Relaxed surfaces of Er4S3 (R-3m)

Miller indices refer to the conventional cell with roughly a = 3.8 Å, c = 37.8 Å. A slab's termination, or an adsorbate's site, needn't be the most stable one. Unless it was free, the lattice is the bulk crystal's, which may come from another functional.

A (01-18) slab with O added as an adsorbate (Er24OS18), relaxed in RPBE with the first 28 atoms held:
43
Lattice="7.6395 0 0 0 15.4838 0 0 0 20.8836" pbc="T T F"
S 1.91 2.276 6.171
S 5.73 2.276 6.171
S 1.91 6.203 6.217
S 5.73 6.203 6.217
S 1.91 13.837 6.347
S 5.73 13.837 6.347
Er 0 4.285 6.509
Er 3.82 4.285 6.509
Er 0 0.316 6.619
Er 3.82 0.316 6.619
Er 0 11.856 6.724
Er 3.82 11.856 6.724
Er 0 8.117 6.876
Er 3.82 8.117 6.876
Er 1.91 2.394 9.129
Er 5.73 2.394 9.129
S 0 4.292 9.064
S 3.82 4.292 9.064
S 0 0.407 9.192
S 3.82 0.407 9.192
Er 1.91 6.305 9.185
Er 5.73 6.305 9.185
Er 1.91 9.993 9.199
Er 5.73 9.993 9.199
S 0 12.006 9.32
S 3.82 12.006 9.32
Er 1.91 13.904 9.255
Er 5.73 13.904 9.255
Er 3.867 8.13 11.472
Er 7.598 8.133 11.472
Er 3.944 4.568 11.64
Er 7.511 4.569 11.64
O 5.724 6.071 11.616
Er 0.024 0.519 11.756
Er 3.796 0.519 11.756
Er 0.009 11.993 11.874
Er 3.813 11.993 11.874
S 1.909 2.534 12.038
S 5.729 2.507 12.022
S 1.912 10.042 12.15
S 5.73 10.059 12.181
S 1.91 14.018 12.207
S 5.73 14.033 12.196
